Relaxed structures from a DFT study of CO adsorbed on Al/Ni-terminated NiAl(110) precovered with 5.3 Al(CH3) per nm²

They can include metastable forms and reference structures, such as a clean host or a free molecule. Learned potentials proposed many of the starting structures, and made any amorphous part.

A slab (Al37C6H15Ni32O), relaxed in rev-vdW-DF2 with the first 32 atoms held:
91
Lattice="9.9787 0 0 -3.3262 9.408 0 0 0 22.5" pbc="T T F"
Ni 0 0 6
Al 2.495 0 6
Ni 4.989 0 6
Al 7.484 0 6
Al -0.832 2.352 6
Ni 1.663 2.352 6
Al 4.158 2.352 6
Ni 6.652 2.352 6
Ni -1.663 4.704 6
Al 0.832 4.704 6
Ni 3.326 4.704 6
Al 5.821 4.704 6
Al -2.495 7.056 6
Ni 0 7.056 6
Al 2.495 7.056 6
Ni 4.989 7.056 6
Al 0.832 1.176 8.037
Ni 3.326 1.176 8.037
Al 5.821 1.176 8.037
Ni 8.316 1.176 8.037
Ni 0 3.528 8.037
Al 2.495 3.528 8.037
Ni 4.989 3.528 8.037
Al 7.484 3.528 8.037
Al -0.832 5.88 8.037
Ni 1.663 5.88 8.037
Al 4.158 5.88 8.037
Ni 6.653 5.88 8.037
Ni -1.663 8.232 8.037
Al 0.832 8.232 8.037
Ni 3.326 8.232 8.037
Al 5.821 8.232 8.037
Ni 3.337 4.713 10.036
Ni -0.017 7.035 10.037
Al 2.482 7.066 10.018
Al 2.51 0.008 10.068
Ni 4.977 0.018 10.098
Al 7.488 0.037 10.071
Al -0.821 2.337 10.12
Ni 1.663 2.332 10.13
Al 4.146 2.342 10.069
Ni 6.66 2.383 10.052
Ni -1.657 4.685 10.063
Al 0.829 4.668 10.069
Al 5.837 4.744 10.055
Al 7.465 7.025 10.054
Ni 4.975 7.074 10.06
Ni 6.655 9.397 10.05
Ni 5.013 3.592 11.976
Ni 1.677 5.898 11.983
Ni -1.658 8.187 11.973
Ni 3.253 8.253 11.992
Al 0.826 1.102 12.138
Al 5.807 1.242 12.107
Al 2.584 3.54 12.109
Al 7.518 3.52 12.092
Al -0.818 5.854 12.089
Al 4.098 5.94 12.14
Al 5.809 8.226 12.074
Ni 3.33 1.135 12.224
Ni 6.627 5.884 12.238
Al 0.815 8.172 12.158
Ni 8.275 1.127 12.283
Ni 0.128 3.508 12.262
C 3.333 1.169 13.987
Al 5.746 4.569 13.993
Al 0.999 4.893 13.989
Al -2.396 7.177 13.982
Al 4.029 9.171 13.998
Al 9.13 2.384 14.094
O 3.33 1.185 15.149
C 5.517 4.325 15.93
C 1.346 5.209 15.898
C -2.247 7.464 15.924
C 3.782 8.811 15.914
H 2.081 6.02 16.009
C 9.061 2.405 16.068
H 4.975 3.389 16.144
H 3.554 7.744 16.065
H -1.585 8.316 16.142
H 2.928 9.39 16.305
H 8.082 2.073 16.444
H 1.752 4.306 16.382
H 4.934 5.158 16.357
H 0.438 5.506 16.445
H -1.835 6.575 16.427
H 6.746 7.668 16.371
H -0.153 1.723 16.477
H -0.717 3.406 16.476
H 6.484 4.291 16.456
H 4.666 9.063 16.516

A slab (Al37C6H15Ni32O), relaxed in rev-vdW-DF2 with the first 32 atoms held:
91
Lattice="9.9787 0 0 -3.3262 9.408 0 0 0 22.5" pbc="T T F"
Ni 0 0 6
Al 2.495 0 6
Ni 4.989 0 6
Al 7.484 0 6
Al -0.832 2.352 6
Ni 1.663 2.352 6
Al 4.158 2.352 6
Ni 6.652 2.352 6
Ni -1.663 4.704 6
Al 0.832 4.704 6
Ni 3.326 4.704 6
Al 5.821 4.704 6
Al -2.495 7.056 6
Ni 0 7.056 6
Al 2.495 7.056 6
Ni 4.989 7.056 6
Al 0.832 1.176 8.037
Ni 3.326 1.176 8.037
Al 5.821 1.176 8.037
Ni 8.316 1.176 8.037
Ni 0 3.528 8.037
Al 2.495 3.528 8.037
Ni 4.989 3.528 8.037
Al 7.484 3.528 8.037
Al -0.832 5.88 8.037
Ni 1.663 5.88 8.037
Al 4.158 5.88 8.037
Ni 6.653 5.88 8.037
Ni -1.663 8.232 8.037
Al 0.832 8.232 8.037
Ni 3.326 8.232 8.037
Al 5.821 8.232 8.037
Al 7.47 0.008 10.018
Ni 6.667 2.375 10.037
Ni 6.648 9.395 10.036
Al 2.501 0.014 10.069
Ni 4.969 0.006 10.098
Al 4.155 2.335 10.068
Al -0.798 2.366 10.069
Ni 1.682 2.358 10.13
Ni -1.643 4.705 10.063
Al 0.849 4.698 10.12
Ni 3.337 4.705 10.05
Al 5.844 4.733 10.054
Ni -0.026 7.038 10.052
Al 2.462 7.039 10.071
Al 7.452 7.028 10.055
Ni 4.968 7.063 10.06
Ni 8.304 1.157 11.983
Ni 5.034 3.538 11.973
Ni -1.715 8.188 11.976
Ni 3.282 8.294 11.992
Al 0.851 1.087 12.109
Al 7.513 3.524 12.088
Al 2.563 3.557 12.138
Al -0.812 5.851 12.092
Al 4.16 5.893 12.073
Al 0.765 8.222 12.107
Al 5.745 8.268 12.14
Ni 3.366 1.185 12.224
Al 5.873 1.211 12.158
Ni 6.64 5.903 12.238
Ni 0.062 3.413 12.263
Ni 1.697 5.934 12.284
C 3.337 1.171 13.987
Al 9.024 2.131 13.989
Al 5.739 4.571 13.982
Al -2.39 7.171 13.993
Al 2.678 7.255 13.998
Al 0.796 4.709 14.094
O 3.321 1.167 15.149
C 8.836 1.699 15.898
C 5.517 4.335 15.923
C -2.233 7.471 15.93
C 2.945 7.604 15.914
H 8.292 0.749 16.008
H 4.912 3.441 16.14
C 0.755 4.768 16.069
H 3.886 8.157 16.061
H -1.499 8.264 16.143
H 6.776 7.788 16.349
H 2.127 8.23 16.307
H -0.157 1.589 16.378
H 8.276 2.469 16.449
H 6.491 4.216 16.424
H 5.02 5.208 16.375
H 0.74 5.802 16.444
H -0.121 4.244 16.477
H 1.654 4.276 16.477
H -1.922 6.559 16.463
H 2.988 6.685 16.515

A slab (Al37C6H15Ni32O), relaxed in rev-vdW-DF2 with the first 32 atoms held:
91
Lattice="9.9787 0 0 -3.3262 9.408 0 0 0 22.5" pbc="T T F"
Ni 0 0 6
Al 2.495 0 6
Ni 4.989 0 6
Al 7.484 0 6
Al -0.832 2.352 6
Ni 1.663 2.352 6
Al 4.158 2.352 6
Ni 6.652 2.352 6
Ni -1.663 4.704 6
Al 0.832 4.704 6
Ni 3.326 4.704 6
Al 5.821 4.704 6
Al -2.495 7.056 6
Ni 0 7.056 6
Al 2.495 7.056 6
Ni 4.989 7.056 6
Al 0.832 1.176 8.037
Ni 3.326 1.176 8.037
Al 5.821 1.176 8.037
Ni 8.316 1.176 8.037
Ni 0 3.528 8.037
Al 2.495 3.528 8.037
Ni 4.989 3.528 8.037
Al 7.484 3.528 8.037
Al -0.832 5.88 8.037
Ni 1.663 5.88 8.037
Al 4.158 5.88 8.037
Ni 6.653 5.88 8.037
Ni -1.663 8.232 8.037
Al 0.832 8.232 8.037
Ni 3.326 8.232 8.037
Al 5.821 8.232 8.037
Al 2.507 0.019 10.032
Al 0.818 4.708 10.015
Ni 0.001 7.066 10.04
Ni 5.001 0.022 10.078
Al 9.129 2.319 10.068
Ni 1.665 2.356 10.052
Al 4.163 2.377 10.053
Ni 6.645 2.353 10.072
Ni 3.336 4.713 10.076
Al 5.814 4.7 10.115
Ni 8.288 4.68 10.09
Ni 4.987 7.037 10.093
Al 7.478 7.034 10.055
Al 2.508 7.087 10.066
Al 4.167 9.399 10.098
Ni 6.651 9.397 10.066
Ni -0.003 3.515 11.986
Ni 1.638 5.896 11.974
Ni -1.635 8.249 11.972
Al 0.882 1.138 12.13
Al 5.884 1.135 12.086
Ni 3.352 1.258 12.067
Al 7.431 3.535 12.111
Al 2.374 3.601 12.125
Al -0.768 5.85 12.13
Al 4.171 5.848 12.117
Al 5.809 8.243 12.086
Al 0.763 8.27 12.127
Ni 6.757 5.965 12.228
Ni 8.375 1.215 12.268
Ni 4.815 3.36 12.326
Ni 3.236 8.192 12.267
C 4.054 2.206 13.601
Al -0.729 2.576 14.002
Al 5.836 4.746 14.025
Al 2.337 6.847 13.998
Al -2.34 7.312 13.987
Al 4.214 9.347 14.089
O 3.942 1.99 14.769
C -0.489 2.951 15.916
C 2.001 6.516 15.905
C -2.083 7.59 15.915
C 5.729 4.616 15.985
H 1.24 5.728 16.014
H -0.255 4.017 16.06
H -1.517 8.519 16.087
C 4.246 9.325 16.064
H 0.356 2.368 16.319
H 5.059 3.794 16.277
H 6.721 4.431 16.427
H 5.346 5.55 16.425
H 2.907 6.178 16.432
H -1.512 6.757 16.357
H 1.633 7.423 16.409
H 8.523 0.297 16.462
H 6.763 0.558 16.454
H 8.596 2.711 16.511
H 6.939 7.66 16.455
H 4.087 8.314 16.467

A slab (Al37C6H15Ni32O), relaxed in rev-vdW-DF2 with the first 32 atoms held:
91
Lattice="9.9787 0 0 -3.3262 9.408 0 0 0 22.5" pbc="T T F"
Ni 0 0 6
Al 2.495 0 6
Ni 4.989 0 6
Al 7.484 0 6
Al -0.832 2.352 6
Ni 1.663 2.352 6
Al 4.158 2.352 6
Ni 6.652 2.352 6
Ni -1.663 4.704 6
Al 0.832 4.704 6
Ni 3.326 4.704 6
Al 5.821 4.704 6
Al -2.495 7.056 6
Ni 0 7.056 6
Al 2.495 7.056 6
Ni 4.989 7.056 6
Al 0.832 1.176 8.037
Ni 3.326 1.176 8.037
Al 5.821 1.176 8.037
Ni 8.316 1.176 8.037
Ni 0 3.528 8.037
Al 2.495 3.528 8.037
Ni 4.989 3.528 8.037
Al 7.484 3.528 8.037
Al -0.832 5.88 8.037
Ni 1.663 5.88 8.037
Al 4.158 5.88 8.037
Ni 6.653 5.88 8.037
Ni -1.663 8.232 8.037
Al 0.832 8.232 8.037
Ni 3.326 8.232 8.037
Al 5.821 8.232 8.037
Ni 1.655 2.349 10.047
Al 4.151 2.354 10.016
Al 0.853 4.719 10.033
Ni 3.336 4.718 10.045
Al 2.508 7.076 10.049
Ni 4.995 0.004 10.06
Ni 6.644 2.328 10.087
Al 9.136 2.333 10.057
Ni -1.649 4.715 10.068
Al 5.848 4.717 10.059
Al -2.491 7.048 10.126
Ni -0.003 7.05 10.077
Ni 4.997 7.076 10.067
Al -0.863 9.388 10.06
Al 4.145 9.405 10.126
Ni 6.622 9.38 10.097
Ni 3.323 1.218 11.983
Ni 4.942 3.506 11.991
Ni 0.061 3.56 11.971
Al 0.835 1.181 12.083
Al 7.497 3.526 12.064
Al 4.21 5.835 12.055
Ni 1.729 5.921 12.067
Al 5.797 8.219 12.127
Al 0.787 8.27 12.053
Al 5.771 1.187 12.168
Ni 8.333 1.246 12.225
Al 2.49 3.523 12.191
Al -0.779 5.836 12.165
Ni 6.657 5.819 12.276
Ni 3.195 8.08 12.328
Ni -1.616 8.222 12.276
C 2.418 6.916 13.589
Al 7.51 0.027 14.049
Al 2.596 0.219 13.991
Al -0.661 2.58 13.971
Al 5.731 4.443 13.994
Al 7.451 7.07 14.115
O 2.275 6.71 14.756
C 3.003 0.5 15.892
C -0.505 2.909 15.904
C 5.46 4.069 15.903
H 3.65 1.384 16.005
H 5.252 2.997 16.047
C 4.05 9.306 16.005
H 0.097 3.815 16.081
C 7.383 7.061 16.088
H 4.586 4.631 16.272
H 3.52 8.385 16.29
H 0.208 9.037 16.308
H 6.817 0.756 16.413
H -0.013 2.068 16.418
H 8.487 3.05 16.372
H 2.1 0.668 16.499
H 6.325 4.34 16.524
H -1.909 6.294 16.483
H 6.371 6.822 16.451
H -2.297 8.026 16.52
H 5.042 9.302 16.483

A slab (Al37C5H15Ni32), relaxed in rev-vdW-DF2 with the first 32 atoms held:
89
Lattice="9.9787 0 0 -3.3262 9.408 0 0 0 22.5" pbc="T T F"
Ni 0 0 6
Al 2.495 0 6
Ni 4.989 0 6
Al 7.484 0 6
Al -0.832 2.352 6
Ni 1.663 2.352 6
Al 4.158 2.352 6
Ni 6.652 2.352 6
Ni -1.663 4.704 6
Al 0.832 4.704 6
Ni 3.326 4.704 6
Al 5.821 4.704 6
Al -2.495 7.056 6
Ni 0 7.056 6
Al 2.495 7.056 6
Ni 4.989 7.056 6
Al 0.832 1.176 8.037
Ni 3.326 1.176 8.037
Al 5.821 1.176 8.037
Ni 8.316 1.176 8.037
Ni 0 3.528 8.037
Al 2.495 3.528 8.037
Ni 4.989 3.528 8.037
Al 7.484 3.528 8.037
Al -0.832 5.88 8.037
Ni 1.663 5.88 8.037
Al 4.158 5.88 8.037
Ni 6.653 5.88 8.037
Ni -1.663 8.232 8.037
Al 0.832 8.232 8.037
Ni 3.326 8.232 8.037
Al 5.821 8.232 8.037
Ni 4.999 0.003 10.045
Al 4.155 2.353 10.044
Ni 3.328 4.71 10.048
Al 2.485 7.061 10.019
Al -0.827 9.405 10.036
Ni 0.002 0.001 10.064
Al 7.493 0.035 10.072
Al -0.826 2.341 10.125
Ni 1.645 2.347 10.085
Ni 6.66 2.373 10.067
Al 0.824 4.675 10.073
Al 5.832 4.736 10.068
Ni 8.321 4.686 10.066
Ni -0.01 7.041 10.051
Al 7.468 7.032 10.066
Ni 4.978 7.07 10.063
Ni 3.325 1.144 11.964
Ni 4.985 3.563 12.002
Ni 1.669 5.911 11.982
Ni -1.635 8.225 11.998
Ni 3.251 8.252 11.985
Al 5.758 1.233 12.139
Al 2.578 3.497 12.133
Al 7.506 3.525 12.092
Al -0.829 5.866 12.09
Al 4.092 5.936 12.142
Al 5.813 8.23 12.071
Al 0.868 1.117 12.171
Ni 6.613 5.889 12.248
Al 0.81 8.225 12.195
Ni 8.266 1.127 12.261
Ni 0.117 3.518 12.257
Al 5.734 4.54 13.998
Al 0.983 4.908 13.983
Al -2.39 7.214 13.984
Al 4.042 9.17 13.987
Al 9.102 2.389 14.08
C 5.534 4.344 15.945
C 1.328 5.221 15.895
C -2.276 7.45 15.935
C 3.833 8.775 15.902
H 2.022 6.068 16.009
H 3.632 7.701 16.038
C 9.028 2.41 16.056
H 5.112 3.357 16.194
H -1.741 8.38 16.182
H 4.848 5.112 16.34
H 2.977 9.329 16.322
H 8.04 2.098 16.425
H 1.784 4.337 16.368
H -1.735 6.615 16.407
H 6.702 7.495 16.392
H -0.204 1.713 16.471
H -0.735 3.407 16.466
H 6.494 4.451 16.472
H 0.411 5.465 16.452
H 4.725 9.036 16.49
